Relaxed crystal structures

ScNiB3 (Cmcm), relaxed in r2SCAN:
{"group": "Cmcm", "cell": {"a": 3.342, "b": 17.795, "c": 3.076}, "sites": [["Sc", "4c", 0, 0.0765, 0.25], ["Ni", "4c", 0, 0.7909, 0.25], ["B", "4c", 0, 0.3713, 0.25], ["B", "4c", 0, 0.4748, 0.25], ["B", "4c", 0, 0.678, 0.25]]}
